Relaxed surfaces of GaIr2O6 (P321)

Miller indices refer to the conventional cell with roughly a = 8.8 Å, c = 4.3 Å. A slab's termination, or an adsorbate's site, needn't be the most stable one. Unless it was free, the lattice is the bulk crystal's, which may come from another functional.

A (10-10) slab with OH added as an adsorbate (12 Ga, 1 H, 24 Ir and 73 O atoms, net moment 0.7 μB), relaxed in RPBE with the first 84 atoms held:
110
Lattice="8.6855 0 0 0 8.7806 0 0 0 28.8907" pbc="T T F"
O 0.935 1.45 5.853
O 5.278 1.45 5.853
O 1.558 7.196 5.892
O 5.901 7.196 5.892
O 1.167 4.324 6.104
O 5.51 4.324 6.104
Ga 1.997 0.081 6.741
Ga 6.339 0.081 6.741
Ir 0.168 2.879 6.815
Ir 4.511 2.879 6.815
Ir 2.153 5.783 7.011
Ir 6.496 5.783 7.011
O 3.149 1.512 7.558
O 7.491 1.512 7.558
O 3.358 4.322 7.729
O 7.701 4.322 7.729
O 3.273 7.351 7.694
O 7.615 7.351 7.694
O 1.105 0.121 8.482
O 5.448 0.121 8.482
O 0.99 2.938 8.615
O 5.333 2.938 8.615
O 1.063 5.898 8.642
O 5.405 5.898 8.642
Ir 2.181 1.563 9.359
Ir 6.524 1.563 9.359
Ga 4.262 4.406 9.445
Ga 8.605 4.406 9.445
Ir 0.004 7.441 9.358
Ir 4.347 7.441 9.358
O 3.243 0.114 10.211
O 7.585 0.114 10.211
O 3.31 5.907 10.188
O 7.653 5.907 10.188
O 3.309 2.939 10.314
O 7.652 2.939 10.314
O 1.149 7.358 11.037
O 5.492 7.358 11.037
O 1.167 1.478 11.136
O 5.509 1.478 11.136
O 1.014 4.337 11.082
O 5.357 4.337 11.082
Ir 2.166 5.798 11.835
Ir 6.509 5.798 11.835
Ga 2.19 8.777 11.919
Ga 6.532 8.777 11.919
Ir 0.008 2.86 12.024
Ir 4.351 2.86 12.024
O 3.236 7.257 12.667
O 7.579 7.257 12.667
O 3.195 4.319 12.773
O 7.537 4.319 12.773
O 3.257 1.375 12.877
O 7.6 1.375 12.877
O 1.098 5.766 13.514
O 5.441 5.766 13.514
O 1.161 8.709 13.618
O 5.503 8.709 13.618
O 1.119 2.866 13.724
O 5.462 2.866 13.724
Ir 0.005 7.25 14.367
Ir 4.347 7.25 14.367
Ga 2.166 4.386 14.472
Ga 6.508 4.386 14.472
Ir 2.189 1.407 14.556
Ir 6.532 1.407 14.556
O 3.189 5.868 15.255
O 7.531 5.868 15.255
O 3.341 8.727 15.31
O 7.684 8.727 15.31
O 3.207 2.968 15.353
O 7.55 2.968 15.353
O 1.046 7.33 16.078
O 5.389 7.33 16.078
O 1.046 1.517 16.203
O 5.389 1.517 16.203
O 1.113 4.504 16.179
O 5.455 4.504 16.179
Ga 0.093 0.016 16.947
Ga 4.435 0.016 16.947
Ir 0.009 3.051 17.033
Ir 4.352 3.051 17.033
Ir 2.174 5.953 17.032
Ir 6.516 5.953 17.032
O 7.636 1.512 17.733
O 3.306 1.511 17.752
O 7.71 7.314 17.849
O 3.357 7.353 17.782
O 3.248 4.516 17.914
O 7.586 4.5 17.893
O 5.361 8.726 18.636
O 1.084 2.971 18.688
O 5.43 2.966 18.681
O 1.028 8.755 18.689
O 1.203 5.909 18.83
O 5.518 5.904 18.796
Ir 2.227 1.44 19.384
Ir 6.545 1.413 19.372
Ga 6.726 4.506 19.65
Ir 4.235 7.295 19.553
Ga 2.367 4.531 19.679
Ir 8.617 7.323 19.655
O 7.501 8.738 20.249
O 3.239 8.751 20.292
O 7.121 2.825 20.49
O 2.786 2.859 20.512
O 3.461 5.882 20.532
O 7.698 5.853 20.524
H 1.735 7.848 21.237
O 0.945 7.271 21.313

A (10-10) slab with OH added as an adsorbate (12 Ga, 1 H, 24 Ir and 73 O atoms, net moment 1.4 μB), relaxed in RPBE with the first 84 atoms held:
110
Lattice="8.6855 0 0 0 8.7806 0 0 0 28.8907" pbc="T T F"
O 0.935 1.45 5.853
O 5.278 1.45 5.853
O 1.558 7.196 5.892
O 5.901 7.196 5.892
O 1.167 4.324 6.104
O 5.51 4.324 6.104
Ga 1.997 0.081 6.741
Ga 6.339 0.081 6.741
Ir 0.168 2.879 6.815
Ir 4.511 2.879 6.815
Ir 2.153 5.783 7.011
Ir 6.496 5.783 7.011
O 3.149 1.512 7.558
O 7.491 1.512 7.558
O 3.358 4.322 7.729
O 7.701 4.322 7.729
O 3.273 7.351 7.694
O 7.615 7.351 7.694
O 1.105 0.121 8.482
O 5.448 0.121 8.482
O 0.99 2.938 8.615
O 5.333 2.938 8.615
O 1.063 5.898 8.642
O 5.405 5.898 8.642
Ir 2.181 1.563 9.359
Ir 6.524 1.563 9.359
Ga 4.262 4.406 9.445
Ga 8.605 4.406 9.445
Ir 0.004 7.441 9.358
Ir 4.347 7.441 9.358
O 3.243 0.114 10.211
O 7.585 0.114 10.211
O 3.31 5.907 10.188
O 7.653 5.907 10.188
O 3.309 2.939 10.314
O 7.652 2.939 10.314
O 1.149 7.358 11.037
O 5.492 7.358 11.037
O 1.167 1.478 11.136
O 5.509 1.478 11.136
O 1.014 4.337 11.082
O 5.357 4.337 11.082
Ir 2.166 5.798 11.835
Ir 6.509 5.798 11.835
Ga 2.19 8.777 11.919
Ga 6.532 8.777 11.919
Ir 0.008 2.86 12.024
Ir 4.351 2.86 12.024
O 3.236 7.257 12.667
O 7.579 7.257 12.667
O 3.195 4.319 12.773
O 7.537 4.319 12.773
O 3.257 1.375 12.877
O 7.6 1.375 12.877
O 1.098 5.766 13.514
O 5.441 5.766 13.514
O 1.161 8.709 13.618
O 5.503 8.709 13.618
O 1.119 2.866 13.724
O 5.462 2.866 13.724
Ir 0.005 7.25 14.367
Ir 4.347 7.25 14.367
Ga 2.166 4.386 14.472
Ga 6.508 4.386 14.472
Ir 2.189 1.407 14.556
Ir 6.532 1.407 14.556
O 3.189 5.868 15.255
O 7.531 5.868 15.255
O 3.341 8.727 15.31
O 7.684 8.727 15.31
O 3.207 2.968 15.353
O 7.55 2.968 15.353
O 1.046 7.33 16.078
O 5.389 7.33 16.078
O 1.046 1.517 16.203
O 5.389 1.517 16.203
O 1.113 4.504 16.179
O 5.455 4.504 16.179
Ga 0.093 0.016 16.947
Ga 4.435 0.016 16.947
Ir 0.009 3.051 17.033
Ir 4.352 3.051 17.033
Ir 2.174 5.953 17.032
Ir 6.516 5.953 17.032
O 3.299 1.512 17.749
O 7.631 1.512 17.735
O 7.683 7.326 17.842
O 3.356 7.351 17.778
O 3.257 4.515 17.905
O 7.589 4.504 17.889
O 5.384 8.723 18.635
O 1.094 2.963 18.692
O 5.431 2.969 18.689
O 1.017 8.744 18.695
O 1.213 5.892 18.842
O 5.506 5.899 18.81
Ir 2.239 1.42 19.393
Ir 6.56 1.398 19.387
Ga 6.672 4.461 19.605
Ir 4.227 7.3 19.558
Ir 8.617 7.323 19.65
Ga 2.387 4.503 19.653
O 7.516 0.003 20.317
O 3.269 8.767 20.27
O 7.642 5.903 20.428
O 2.815 2.844 20.502
O 7.135 2.832 20.493
O 3.388 5.904 20.561
H 1.764 6.963 21.259
O 0.985 7.565 21.267

A (10-10) slab with N added as an adsorbate (12 Ga, 24 Ir, 1 N and 72 O atoms, net moment 2.3 μB), relaxed in RPBE with the first 84 atoms held:
109
Lattice="8.6855 0 0 0 8.7806 0 0 0 28.8907" pbc="T T F"
O 0.935 1.45 5.853
O 5.278 1.45 5.853
O 1.558 7.196 5.892
O 5.901 7.196 5.892
O 1.167 4.324 6.104
O 5.51 4.324 6.104
Ga 1.997 0.081 6.741
Ga 6.339 0.081 6.741
Ir 0.168 2.879 6.815
Ir 4.511 2.879 6.815
Ir 2.153 5.783 7.011
Ir 6.496 5.783 7.011
O 3.149 1.512 7.558
O 7.491 1.512 7.558
O 3.358 4.322 7.729
O 7.701 4.322 7.729
O 3.273 7.351 7.694
O 7.615 7.351 7.694
O 1.105 0.121 8.482
O 5.448 0.121 8.482
O 0.99 2.938 8.615
O 5.333 2.938 8.615
O 1.063 5.898 8.642
O 5.405 5.898 8.642
Ir 2.181 1.563 9.359
Ir 6.524 1.563 9.359
Ga 4.262 4.406 9.445
Ga 8.605 4.406 9.445
Ir 0.004 7.441 9.358
Ir 4.347 7.441 9.358
O 3.243 0.114 10.211
O 7.585 0.114 10.211
O 3.31 5.907 10.188
O 7.653 5.907 10.188
O 3.309 2.939 10.314
O 7.652 2.939 10.314
O 1.149 7.358 11.037
O 5.492 7.358 11.037
O 1.167 1.478 11.136
O 5.509 1.478 11.136
O 1.014 4.337 11.082
O 5.357 4.337 11.082
Ir 2.166 5.798 11.835
Ir 6.509 5.798 11.835
Ga 2.19 8.777 11.919
Ga 6.532 8.777 11.919
Ir 0.008 2.86 12.024
Ir 4.351 2.86 12.024
O 3.236 7.257 12.667
O 7.579 7.257 12.667
O 3.195 4.319 12.773
O 7.537 4.319 12.773
O 3.257 1.375 12.877
O 7.6 1.375 12.877
O 1.098 5.766 13.514
O 5.441 5.766 13.514
O 1.161 8.709 13.618
O 5.503 8.709 13.618
O 1.119 2.866 13.724
O 5.462 2.866 13.724
Ir 0.005 7.25 14.367
Ir 4.347 7.25 14.367
Ga 2.166 4.386 14.472
Ga 6.508 4.386 14.472
Ir 2.189 1.407 14.556
Ir 6.532 1.407 14.556
O 3.189 5.868 15.255
O 7.531 5.868 15.255
O 3.341 8.727 15.31
O 7.684 8.727 15.31
O 3.207 2.968 15.353
O 7.55 2.968 15.353
O 1.046 7.33 16.078
O 5.389 7.33 16.078
O 1.046 1.517 16.203
O 5.389 1.517 16.203
O 1.113 4.504 16.179
O 5.455 4.504 16.179
Ga 0.093 0.016 16.947
Ga 4.435 0.016 16.947
Ir 0.009 3.051 17.033
Ir 4.352 3.051 17.033
Ir 2.174 5.953 17.032
Ir 6.516 5.953 17.032
O 3.333 1.528 17.803
O 7.669 1.501 17.771
O 3.378 7.323 17.78
O 7.711 7.312 17.762
O 3.269 4.536 17.879
O 7.598 4.514 17.906
O 1.01 8.653 18.644
O 5.364 8.685 18.641
O 1.112 2.998 18.746
O 5.462 2.975 18.651
O 1.219 5.899 18.842
O 5.555 5.89 18.82
Ir 6.533 1.404 19.356
Ga 2.444 4.5 19.64
Ir 8.515 7.246 19.561
Ir 4.214 7.323 19.572
Ir 1.968 1.439 19.662
Ga 6.694 4.473 19.65
O 7.521 8.698 20.258
O 3.035 2.882 20.378
O 3.319 8.741 20.381
O 7.124 2.81 20.493
O 7.755 5.836 20.546
O 3.463 5.895 20.532
N 0.982 1.155 20.976

A (10-10) slab with N added as an adsorbate (12 Ga, 24 Ir, 1 N and 72 O atoms, net moment 0.8 μB), relaxed in RPBE with the first 84 atoms held:
109
Lattice="8.6855 0 0 0 8.7806 0 0 0 28.8907" pbc="T T F"
O 0.935 1.45 5.853
O 5.278 1.45 5.853
O 1.558 7.196 5.892
O 5.901 7.196 5.892
O 1.167 4.324 6.104
O 5.51 4.324 6.104
Ga 1.997 0.081 6.741
Ga 6.339 0.081 6.741
Ir 0.168 2.879 6.815
Ir 4.511 2.879 6.815
Ir 2.153 5.783 7.011
Ir 6.496 5.783 7.011
O 3.149 1.512 7.558
O 7.491 1.512 7.558
O 3.358 4.322 7.729
O 7.701 4.322 7.729
O 3.273 7.351 7.694
O 7.615 7.351 7.694
O 1.105 0.121 8.482
O 5.448 0.121 8.482
O 0.99 2.938 8.615
O 5.333 2.938 8.615
O 1.063 5.898 8.642
O 5.405 5.898 8.642
Ir 2.181 1.563 9.359
Ir 6.524 1.563 9.359
Ga 4.262 4.406 9.445
Ga 8.605 4.406 9.445
Ir 0.004 7.441 9.358
Ir 4.347 7.441 9.358
O 3.243 0.114 10.211
O 7.585 0.114 10.211
O 3.31 5.907 10.188
O 7.653 5.907 10.188
O 3.309 2.939 10.314
O 7.652 2.939 10.314
O 1.149 7.358 11.037
O 5.492 7.358 11.037
O 1.167 1.478 11.136
O 5.509 1.478 11.136
O 1.014 4.337 11.082
O 5.357 4.337 11.082
Ir 2.166 5.798 11.835
Ir 6.509 5.798 11.835
Ga 2.19 8.777 11.919
Ga 6.532 8.777 11.919
Ir 0.008 2.86 12.024
Ir 4.351 2.86 12.024
O 3.236 7.257 12.667
O 7.579 7.257 12.667
O 3.195 4.319 12.773
O 7.537 4.319 12.773
O 3.257 1.375 12.877
O 7.6 1.375 12.877
O 1.098 5.766 13.514
O 5.441 5.766 13.514
O 1.161 8.709 13.618
O 5.503 8.709 13.618
O 1.119 2.866 13.724
O 5.462 2.866 13.724
Ir 0.005 7.25 14.367
Ir 4.347 7.25 14.367
Ga 2.166 4.386 14.472
Ga 6.508 4.386 14.472
Ir 2.189 1.407 14.556
Ir 6.532 1.407 14.556
O 3.189 5.868 15.255
O 7.531 5.868 15.255
O 3.341 8.727 15.31
O 7.684 8.727 15.31
O 3.207 2.968 15.353
O 7.55 2.968 15.353
O 1.046 7.33 16.078
O 5.389 7.33 16.078
O 1.046 1.517 16.203
O 5.389 1.517 16.203
O 1.113 4.504 16.179
O 5.455 4.504 16.179
Ga 0.093 0.016 16.947
Ga 4.435 0.016 16.947
Ir 0.009 3.051 17.033
Ir 4.352 3.051 17.033
Ir 2.174 5.953 17.032
Ir 6.516 5.953 17.032
O 3.3 1.516 17.771
O 7.655 1.526 17.762
O 3.334 7.338 17.77
O 7.697 7.325 17.776
O 3.249 4.5 17.91
O 7.581 4.512 17.914
O 1.068 2.965 18.71
O 0.988 8.681 18.67
O 5.285 8.676 18.669
O 5.491 2.951 18.812
O 1.217 5.871 18.819
O 5.473 5.946 18.792
Ir 2.175 1.38 19.382
Ir 6.573 1.256 19.538
Ir 8.547 7.154 19.546
Ga 2.357 4.434 19.65
Ga 6.491 4.526 19.553
Ir 4.108 7.283 19.585
O 7.544 8.548 20.308
O 3.14 8.71 20.315
O 2.779 2.784 20.515
O 7.754 5.702 20.462
O 3.388 5.821 20.545
N 6.641 2.261 21.018
O 6.326 3.415 21.332

A (10-10) slab (12 Ga, 24 Ir and 72 O atoms), relaxed in RPBE with the first 84 atoms held:
108
Lattice="8.6855 0 0 0 8.7806 0 0 0 28.8907" pbc="T T F"
O 0.935 1.45 5.853
O 5.278 1.45 5.853
O 1.558 7.196 5.892
O 5.901 7.196 5.892
O 1.167 4.324 6.104
O 5.51 4.324 6.104
Ga 1.997 0.081 6.741
Ga 6.339 0.081 6.741
Ir 0.168 2.879 6.815
Ir 4.511 2.879 6.815
Ir 2.153 5.783 7.011
Ir 6.496 5.783 7.011
O 3.149 1.512 7.558
O 7.491 1.512 7.558
O 3.358 4.322 7.729
O 7.701 4.322 7.729
O 3.273 7.351 7.694
O 7.615 7.351 7.694
O 1.105 0.121 8.482
O 5.448 0.121 8.482
O 0.99 2.938 8.615
O 5.333 2.938 8.615
O 1.063 5.898 8.642
O 5.405 5.898 8.642
Ir 2.181 1.563 9.359
Ir 6.524 1.563 9.359
Ga 4.262 4.406 9.445
Ga 8.605 4.406 9.445
Ir 0.004 7.441 9.358
Ir 4.347 7.441 9.358
O 3.243 0.114 10.211
O 7.585 0.114 10.211
O 3.31 5.907 10.188
O 7.653 5.907 10.188
O 3.309 2.939 10.314
O 7.652 2.939 10.314
O 1.149 7.358 11.037
O 5.492 7.358 11.037
O 1.167 1.478 11.136
O 5.509 1.478 11.136
O 1.014 4.337 11.082
O 5.357 4.337 11.082
Ir 2.166 5.798 11.835
Ir 6.509 5.798 11.835
Ga 2.19 8.777 11.919
Ga 6.532 8.777 11.919
Ir 0.008 2.86 12.024
Ir 4.351 2.86 12.024
O 3.236 7.257 12.667
O 7.579 7.257 12.667
O 3.195 4.319 12.773
O 7.537 4.319 12.773
O 3.257 1.375 12.877
O 7.6 1.375 12.877
O 1.098 5.766 13.514
O 5.441 5.766 13.514
O 1.161 8.709 13.618
O 5.503 8.709 13.618
O 1.119 2.866 13.724
O 5.462 2.866 13.724
Ir 0.005 7.25 14.367
Ir 4.347 7.25 14.367
Ga 2.166 4.386 14.472
Ga 6.508 4.386 14.472
Ir 2.189 1.407 14.556
Ir 6.532 1.407 14.556
O 3.189 5.868 15.255
O 7.531 5.868 15.255
O 3.341 8.727 15.31
O 7.684 8.727 15.31
O 3.207 2.968 15.353
O 7.55 2.968 15.353
O 1.046 7.33 16.078
O 5.389 7.33 16.078
O 1.046 1.517 16.203
O 5.389 1.517 16.203
O 1.113 4.504 16.179
O 5.455 4.504 16.179
Ga 0.093 0.016 16.947
Ga 4.435 0.016 16.947
Ir 0.009 3.051 17.033
Ir 4.352 3.051 17.033
Ir 2.174 5.953 17.032
Ir 6.516 5.953 17.032
O 3.291 1.509 17.748
O 7.637 1.508 17.75
O 3.365 7.329 17.777
O 7.708 7.329 17.777
O 3.25 4.512 17.909
O 7.592 4.511 17.909
O 1.082 2.959 18.697
O 5.425 2.961 18.697
O 0.999 8.712 18.662
O 5.341 8.712 18.662
O 1.206 5.902 18.833
O 5.549 5.903 18.832
Ir 2.201 1.394 19.382
Ir 6.544 1.394 19.38
Ir 4.187 7.271 19.577
Ir 8.531 7.271 19.576
Ga 2.358 4.474 19.65
Ga 6.702 4.474 19.651
O 3.187 8.715 20.288
O 7.533 8.717 20.287
O 2.795 2.809 20.498
O 7.139 2.808 20.498
O 3.42 5.842 20.54
O 7.762 5.843 20.539

A (10-10) slab with C added as an adsorbate (1 C, 12 Ga, 24 Ir and 72 O atoms, net moment 2.4 μB), relaxed in RPBE with the first 84 atoms held:
109
Lattice="8.6855 0 0 0 8.7806 0 0 0 28.8907" pbc="T T F"
O 0.935 1.45 5.853
O 5.278 1.45 5.853
O 1.558 7.196 5.892
O 5.901 7.196 5.892
O 1.167 4.324 6.104
O 5.51 4.324 6.104
Ga 1.997 0.081 6.741
Ga 6.339 0.081 6.741
Ir 0.168 2.879 6.815
Ir 4.511 2.879 6.815
Ir 2.153 5.783 7.011
Ir 6.496 5.783 7.011
O 3.149 1.512 7.558
O 7.491 1.512 7.558
O 3.358 4.322 7.729
O 7.701 4.322 7.729
O 3.273 7.351 7.694
O 7.615 7.351 7.694
O 1.105 0.121 8.482
O 5.448 0.121 8.482
O 0.99 2.938 8.615
O 5.333 2.938 8.615
O 1.063 5.898 8.642
O 5.405 5.898 8.642
Ir 2.181 1.563 9.359
Ir 6.524 1.563 9.359
Ga 4.262 4.406 9.445
Ga 8.605 4.406 9.445
Ir 0.004 7.441 9.358
Ir 4.347 7.441 9.358
O 3.243 0.114 10.211
O 7.585 0.114 10.211
O 3.31 5.907 10.188
O 7.653 5.907 10.188
O 3.309 2.939 10.314
O 7.652 2.939 10.314
O 1.149 7.358 11.037
O 5.492 7.358 11.037
O 1.167 1.478 11.136
O 5.509 1.478 11.136
O 1.014 4.337 11.082
O 5.357 4.337 11.082
Ir 2.166 5.798 11.835
Ir 6.509 5.798 11.835
Ga 2.19 8.777 11.919
Ga 6.532 8.777 11.919
Ir 0.008 2.86 12.024
Ir 4.351 2.86 12.024
O 3.236 7.257 12.667
O 7.579 7.257 12.667
O 3.195 4.319 12.773
O 7.537 4.319 12.773
O 3.257 1.375 12.877
O 7.6 1.375 12.877
O 1.098 5.766 13.514
O 5.441 5.766 13.514
O 1.161 8.709 13.618
O 5.503 8.709 13.618
O 1.119 2.866 13.724
O 5.462 2.866 13.724
Ir 0.005 7.25 14.367
Ir 4.347 7.25 14.367
Ga 2.166 4.386 14.472
Ga 6.508 4.386 14.472
Ir 2.189 1.407 14.556
Ir 6.532 1.407 14.556
O 3.189 5.868 15.255
O 7.531 5.868 15.255
O 3.341 8.727 15.31
O 7.684 8.727 15.31
O 3.207 2.968 15.353
O 7.55 2.968 15.353
O 1.046 7.33 16.078
O 5.389 7.33 16.078
O 1.046 1.517 16.203
O 5.389 1.517 16.203
O 1.113 4.504 16.179
O 5.455 4.504 16.179
Ga 0.093 0.016 16.947
Ga 4.435 0.016 16.947
Ir 0.009 3.051 17.033
Ir 4.352 3.051 17.033
Ir 2.174 5.953 17.032
Ir 6.516 5.953 17.032
O 3.361 1.565 17.729
O 7.657 1.497 17.767
O 3.363 7.328 17.783
O 7.698 7.32 17.766
O 3.264 4.53 17.881
O 7.588 4.509 17.903
O 5.455 2.981 18.647
O 0.952 8.645 18.694
O 5.305 8.702 18.68
O 1.05 2.989 18.755
O 1.205 5.884 18.833
O 5.541 5.898 18.817
Ir 6.521 1.388 19.358
Ga 2.394 4.418 19.63
Ga 6.668 4.466 19.644
Ir 8.492 7.227 19.562
Ir 4.159 7.298 19.592
Ir 1.902 1.364 19.757
O 7.476 8.664 20.27
O 3.202 8.657 20.425
O 7.093 2.791 20.492
O 2.979 2.867 20.451
O 3.446 5.841 20.504
O 7.742 5.808 20.543
C 0.899 1.219 21.134

A (10-10) slab with C added as an adsorbate (1 C, 12 Ga, 24 Ir and 72 O atoms, net moment 2.2 μB), relaxed in RPBE with the first 84 atoms held:
109
Lattice="8.6855 0 0 0 8.7806 0 0 0 28.8907" pbc="T T F"
O 0.935 1.45 5.853
O 5.278 1.45 5.853
O 1.558 7.196 5.892
O 5.901 7.196 5.892
O 1.167 4.324 6.104
O 5.51 4.324 6.104
Ga 1.997 0.081 6.741
Ga 6.339 0.081 6.741
Ir 0.168 2.879 6.815
Ir 4.511 2.879 6.815
Ir 2.153 5.783 7.011
Ir 6.496 5.783 7.011
O 3.149 1.512 7.558
O 7.491 1.512 7.558
O 3.358 4.322 7.729
O 7.701 4.322 7.729
O 3.273 7.351 7.694
O 7.615 7.351 7.694
O 1.105 0.121 8.482
O 5.448 0.121 8.482
O 0.99 2.938 8.615
O 5.333 2.938 8.615
O 1.063 5.898 8.642
O 5.405 5.898 8.642
Ir 2.181 1.563 9.359
Ir 6.524 1.563 9.359
Ga 4.262 4.406 9.445
Ga 8.605 4.406 9.445
Ir 0.004 7.441 9.358
Ir 4.347 7.441 9.358
O 3.243 0.114 10.211
O 7.585 0.114 10.211
O 3.31 5.907 10.188
O 7.653 5.907 10.188
O 3.309 2.939 10.314
O 7.652 2.939 10.314
O 1.149 7.358 11.037
O 5.492 7.358 11.037
O 1.167 1.478 11.136
O 5.509 1.478 11.136
O 1.014 4.337 11.082
O 5.357 4.337 11.082
Ir 2.166 5.798 11.835
Ir 6.509 5.798 11.835
Ga 2.19 8.777 11.919
Ga 6.532 8.777 11.919
Ir 0.008 2.86 12.024
Ir 4.351 2.86 12.024
O 3.236 7.257 12.667
O 7.579 7.257 12.667
O 3.195 4.319 12.773
O 7.537 4.319 12.773
O 3.257 1.375 12.877
O 7.6 1.375 12.877
O 1.098 5.766 13.514
O 5.441 5.766 13.514
O 1.161 8.709 13.618
O 5.503 8.709 13.618
O 1.119 2.866 13.724
O 5.462 2.866 13.724
Ir 0.005 7.25 14.367
Ir 4.347 7.25 14.367
Ga 2.166 4.386 14.472
Ga 6.508 4.386 14.472
Ir 2.189 1.407 14.556
Ir 6.532 1.407 14.556
O 3.189 5.868 15.255
O 7.531 5.868 15.255
O 3.341 8.727 15.31
O 7.684 8.727 15.31
O 3.207 2.968 15.353
O 7.55 2.968 15.353
O 1.046 7.33 16.078
O 5.389 7.33 16.078
O 1.046 1.517 16.203
O 5.389 1.517 16.203
O 1.113 4.504 16.179
O 5.455 4.504 16.179
Ga 0.093 0.016 16.947
Ga 4.435 0.016 16.947
Ir 0.009 3.051 17.033
Ir 4.352 3.051 17.033
Ir 2.174 5.953 17.032
Ir 6.516 5.953 17.032
O 7.64 1.523 17.737
O 3.318 1.529 17.78
O 3.431 7.283 17.779
O 7.696 7.341 17.813
O 3.254 4.51 17.899
O 7.602 4.533 17.909
O 1.225 8.664 18.437
O 5.398 2.948 18.612
O 5.409 8.725 18.626
O 1.055 2.957 18.729
O 1.244 5.918 18.866
O 5.631 5.895 18.852
Ir 6.519 1.55 19.369
Ir 2.106 1.345 19.539
Ir 4.295 7.28 19.567
Ga 2.415 4.464 19.674
Ir 0.102 7.535 19.666
Ga 7.029 4.753 19.774
O 7.516 0.24 20.303
O 3.403 8.686 20.379
O 7.094 3.021 20.481
O 3.522 5.848 20.511
C 1.073 0.125 20.571
O 2.796 2.832 20.564
O 7.875 6.16 20.688

A (10-10) slab with C added as an adsorbate (1 C, 12 Ga, 24 Ir and 72 O atoms, net moment 1.5 μB), relaxed in RPBE with the first 84 atoms held:
109
Lattice="8.6855 0 0 0 8.7806 0 0 0 28.8907" pbc="T T F"
O 0.935 1.45 5.853
O 5.278 1.45 5.853
O 1.558 7.196 5.892
O 5.901 7.196 5.892
O 1.167 4.324 6.104
O 5.51 4.324 6.104
Ga 1.997 0.081 6.741
Ga 6.339 0.081 6.741
Ir 0.168 2.879 6.815
Ir 4.511 2.879 6.815
Ir 2.153 5.783 7.011
Ir 6.496 5.783 7.011
O 3.149 1.512 7.558
O 7.491 1.512 7.558
O 3.358 4.322 7.729
O 7.701 4.322 7.729
O 3.273 7.351 7.694
O 7.615 7.351 7.694
O 1.105 0.121 8.482
O 5.448 0.121 8.482
O 0.99 2.938 8.615
O 5.333 2.938 8.615
O 1.063 5.898 8.642
O 5.405 5.898 8.642
Ir 2.181 1.563 9.359
Ir 6.524 1.563 9.359
Ga 4.262 4.406 9.445
Ga 8.605 4.406 9.445
Ir 0.004 7.441 9.358
Ir 4.347 7.441 9.358
O 3.243 0.114 10.211
O 7.585 0.114 10.211
O 3.31 5.907 10.188
O 7.653 5.907 10.188
O 3.309 2.939 10.314
O 7.652 2.939 10.314
O 1.149 7.358 11.037
O 5.492 7.358 11.037
O 1.167 1.478 11.136
O 5.509 1.478 11.136
O 1.014 4.337 11.082
O 5.357 4.337 11.082
Ir 2.166 5.798 11.835
Ir 6.509 5.798 11.835
Ga 2.19 8.777 11.919
Ga 6.532 8.777 11.919
Ir 0.008 2.86 12.024
Ir 4.351 2.86 12.024
O 3.236 7.257 12.667
O 7.579 7.257 12.667
O 3.195 4.319 12.773
O 7.537 4.319 12.773
O 3.257 1.375 12.877
O 7.6 1.375 12.877
O 1.098 5.766 13.514
O 5.441 5.766 13.514
O 1.161 8.709 13.618
O 5.503 8.709 13.618
O 1.119 2.866 13.724
O 5.462 2.866 13.724
Ir 0.005 7.25 14.367
Ir 4.347 7.25 14.367
Ga 2.166 4.386 14.472
Ga 6.508 4.386 14.472
Ir 2.189 1.407 14.556
Ir 6.532 1.407 14.556
O 3.189 5.868 15.255
O 7.531 5.868 15.255
O 3.341 8.727 15.31
O 7.684 8.727 15.31
O 3.207 2.968 15.353
O 7.55 2.968 15.353
O 1.046 7.33 16.078
O 5.389 7.33 16.078
O 1.046 1.517 16.203
O 5.389 1.517 16.203
O 1.113 4.504 16.179
O 5.455 4.504 16.179
Ga 0.093 0.016 16.947
Ga 4.435 0.016 16.947
Ir 0.009 3.051 17.033
Ir 4.352 3.051 17.033
Ir 2.174 5.953 17.032
Ir 6.516 5.953 17.032
O 3.309 1.496 17.693
O 7.666 1.494 17.773
O 7.713 7.294 17.778
O 7.597 4.506 17.912
O 3.239 4.547 17.967
O 3.307 7.494 17.964
O 5.417 2.948 18.735
O 5.425 8.735 18.651
O 5.576 5.84 18.799
O 0.815 8.694 18.756
O 0.998 3.097 18.907
O 1.234 5.971 18.925
Ir 2.474 0.709 19.234
Ir 6.565 1.382 19.41
Ga 6.668 4.394 19.637
C 1.804 2.488 19.697
Ir 8.43 7.213 19.654
Ir 4.485 7.285 19.656
Ga 2.582 4.92 19.787
O 7.456 8.664 20.36
O 7.128 2.78 20.558
O 2.374 3.181 20.63
O 7.662 5.787 20.583
O 3.505 8.731 20.577
O 3.734 5.921 20.794
